Relaxed surfaces of VB2 (P6/mmm)

Miller indices refer to the conventional cell with roughly a = 3.0 Å, c = 3.0 Å. A slab's termination, or an adsorbate's site, needn't be the most stable one. Unless it was free, the lattice is the bulk crystal's, which may come from another functional.

A (10-11) slab (10 B and 5 V atoms), relaxed in RPBE:
15
Lattice="3.0117 0 0 1.5059 4.0111 0 0 0 23.1466" pbc="T T F"
B 1.506 0.604 7.32
V 3.012 2.264 7.726
B 1.506 3.984 7.703
B 1.506 2.922 9.234
V 1.506 0.62 9.616
B 3.012 2.344 9.916
B 3.012 1.214 11.246
V 1.506 2.934 11.573
B 1.506 0.644 11.901
B 3.012 3.525 13.23
V 3.012 1.238 13.53
B 1.506 2.947 13.913
B 1.506 1.885 15.443
V 3.012 3.605 15.42
B 3.012 1.254 15.827

A (10-11) slab with H added as an adsorbate (30 B, 1 H and 15 V atoms), relaxed in RPBE with the first 24 atoms held:
46
Lattice="4.5176 4.0111 0 -4.5176 4.0111 0 0 0 23.1466" pbc="T T F"
B -3.012 4.615 6.07
B 0 4.615 6.07
B 3.012 4.615 6.07
V 0 2.264 6.476
B -1.506 3.984 6.453
B 1.506 3.984 6.453
V -1.506 6.275 6.476
V 1.506 6.275 6.476
B 0 7.995 6.453
B -1.506 2.922 7.984
B 1.506 2.922 7.984
B 0 6.933 7.984
V -3.012 4.631 8.366
V 0 4.631 8.366
V 3.012 4.631 8.366
B 0 2.344 8.666
B -1.506 6.355 8.666
B 1.506 6.355 8.666
B 0 1.214 9.996
B -1.506 5.225 9.996
B 1.506 5.225 9.996
V -1.506 2.934 10.323
V 1.506 2.934 10.323
V 0 6.945 10.323
B 3.012 4.655 10.646
B -3.01 4.657 10.651
B -0.002 4.657 10.651
B -3.011 3.527 11.982
B -0.001 3.527 11.982
B 3.012 3.532 11.98
V 0.001 1.235 12.277
V -1.506 5.244 12.307
V 1.505 5.246 12.277
B -1.506 2.95 12.66
B 1.512 2.95 12.658
B -0.006 6.961 12.658
B -1.506 1.873 14.162
B 1.499 1.907 14.153
V -3.028 3.594 14.159
V 0.016 3.594 14.159
V 3.012 3.622 14.174
B 0.007 5.918 14.153
B 0.006 1.258 14.579
B -1.506 5.32 14.648
B 1.5 5.269 14.579
H -1.506 4.406 15.532
